Relaxed structures: KCO

In KCO, a fraction x of the K atoms was replaced by Rb. Every composition used one cell of 12 atoms with 4 of these sites, and the atoms and the lattice relaxed.

KCO (I4/mmm), relaxed in HSE06 (VASP):
{"group": "I4/mmm", "cell": {"a": 3.957, "c": 12.819}, "sites": [["C", "4e", 0, 0, 0.4522], ["K", "4e", 0, 0, 0.1437], ["O", "4e", 0, 0, 0.3509]]}

KCO (I4/mmm), relaxed in PBEsol (Quantum ESPRESSO):
{"group": "I4/mmm", "cell": {"a": 3.882, "c": 12.643}, "sites": [["C", "4e", 0, 0, 0.4509], ["K", "4e", 0, 0, 0.1417], ["O", "4e", 0, 0, 0.3483]]}

KCO (I4/mmm), relaxed in r2SCAN (VASP):
{"group": "I4/mmm", "cell": {"a": 3.915, "c": 12.7}, "sites": [["C", "4e", 0, 0, 0.4515], ["K", "4e", 0, 0, 0.1419], ["O", "4e", 0, 0, 0.349]]}

RbK3C4O4 (Amm2), unstable to distortion according to a learned potential, relaxed in PBEsol (Quantum ESPRESSO):
{"group": "Amm2", "cell": {"a": 5.578, "b": 5.581, "c": 12.715}, "sites": [["C", "2a", 0, 0, 0.4547], ["C", "2a", 0, 0, 0.5524], ["C", "2b", 0.5, 0, 0.0468], ["C", "2b", 0.5, 0, 0.9491], ["K", "2a", 0, 0, 0.8586], ["K", "2b", 0.5, 0, 0.3564], ["K", "2b", 0.5, 0, 0.6415], ["O", "2a", 0, 0, 0.3528], ["O", "2a", 0, 0, 0.6543], ["O", "2b", 0.5, 0, 0.1488], ["O", "2b", 0.5, 0, 0.847], ["Rb", "2a", 0, 0, 0.1376]]}

RbK3C4O4 (Amm2), unstable to distortion according to a learned potential, relaxed in r2SCAN (VASP):
{"group": "Amm2", "cell": {"a": 5.627, "b": 5.631, "c": 12.774}, "sites": [["C", "2a", 0, 0, 0.4557], ["C", "2a", 0, 0, 0.5521], ["C", "2b", 0.5, 0, 0.0457], ["C", "2b", 0.5, 0, 0.9493], ["K", "2a", 0, 0, 0.8588], ["K", "2b", 0.5, 0, 0.356], ["K", "2b", 0.5, 0, 0.6413], ["O", "2a", 0, 0, 0.3538], ["O", "2a", 0, 0, 0.6539], ["O", "2b", 0.5, 0, 0.1476], ["O", "2b", 0.5, 0, 0.8472], ["Rb", "2a", 0, 0, 0.1386]]}

RbKC2O2 (Cmcm), unstable to distortion according to a learned potential, relaxed in PBEsol (Quantum ESPRESSO):
{"group": "Cmcm", "cell": {"a": 5.66, "b": 12.791, "c": 5.65}, "sites": [["C", "4c", 0, 0.1961, 0.25], ["C", "4c", 0, 0.2932, 0.25], ["K", "4c", 0, 0.1085, 0.75], ["O", "4c", 0, 0.0947, 0.25], ["O", "4c", 0, 0.3945, 0.25], ["Rb", "4c", 0, 0.3891, 0.75]]}

RbKC2O2 (Cmcm), unstable to distortion according to a learned potential, relaxed in r2SCAN (VASP):
{"group": "Cmcm", "cell": {"a": 5.714, "b": 12.854, "c": 5.702}, "sites": [["C", "4c", 0, 0.196, 0.25], ["C", "4c", 0, 0.2918, 0.25], ["K", "4c", 0, 0.1091, 0.75], ["O", "4c", 0, 0.0947, 0.25], ["O", "4c", 0, 0.393, 0.25], ["Rb", "4c", 0, 0.3904, 0.75]]}

Rb3KC4O4 (Amm2), unstable to distortion according to a learned potential, relaxed in PBEsol (Quantum ESPRESSO):
{"group": "Amm2", "cell": {"a": 5.723, "b": 5.725, "c": 12.865}, "sites": [["C", "2a", 0, 0, 0.4501], ["C", "2a", 0, 0, 0.5467], ["C", "2b", 0.5, 0, 0.0517], ["C", "2b", 0.5, 0, 0.955], ["K", "2b", 0.5, 0, 0.3563], ["O", "2a", 0, 0, 0.3493], ["O", "2a", 0, 0, 0.6473], ["O", "2b", 0.5, 0, 0.1525], ["O", "2b", 0.5, 0, 0.8542], ["Rb", "2a", 0, 0, 0.137], ["Rb", "2a", 0, 0, 0.8612], ["Rb", "2b", 0.5, 0, 0.6386]]}

Rb3KC4O4 (Amm2), unstable to distortion according to a learned potential, relaxed in r2SCAN (VASP):
{"group": "Amm2", "cell": {"a": 5.779, "b": 5.782, "c": 12.934}, "sites": [["C", "2a", 0, 0, 0.4503], ["C", "2a", 0, 0, 0.5456], ["C", "2b", 0.5, 0, 0.0514], ["C", "2b", 0.5, 0, 0.956], ["K", "2b", 0.5, 0, 0.3566], ["O", "2a", 0, 0, 0.3496], ["O", "2a", 0, 0, 0.6461], ["O", "2b", 0.5, 0, 0.152], ["O", "2b", 0.5, 0, 0.8553], ["Rb", "2a", 0, 0, 0.1373], ["Rb", "2a", 0, 0, 0.8603], ["Rb", "2b", 0.5, 0, 0.6394]]}

RbCO (Fmmm), relaxed in HSE06 (VASP):
{"group": "Fmmm", "cell": {"a": 5.891, "b": 5.893, "c": 13.124}, "sites": [["C", "8i", 0, 0, 0.4532], ["O", "8i", 0, 0, 0.3544], ["Rb", "8i", 0, 0, 0.1406]]}

RbCO (started in Fmmm), relaxed in PBEsol (Quantum ESPRESSO):
{"group": "I4/mmm", "cell": {"a": 4.09, "c": 12.942}, "sites": [["C", "4e", 0, 0, 0.452], ["O", "4e", 0, 0, 0.3518], ["Rb", "4e", 0, 0, 0.1386]]}

RbCO (started in Fmmm), relaxed in r2SCAN (VASP):
{"group": "I4/mmm", "cell": {"a": 4.129, "c": 13.019}, "sites": [["C", "4e", 0, 0, 0.4526], ["O", "4e", 0, 0, 0.3527], ["Rb", "4e", 0, 0, 0.1392]]}
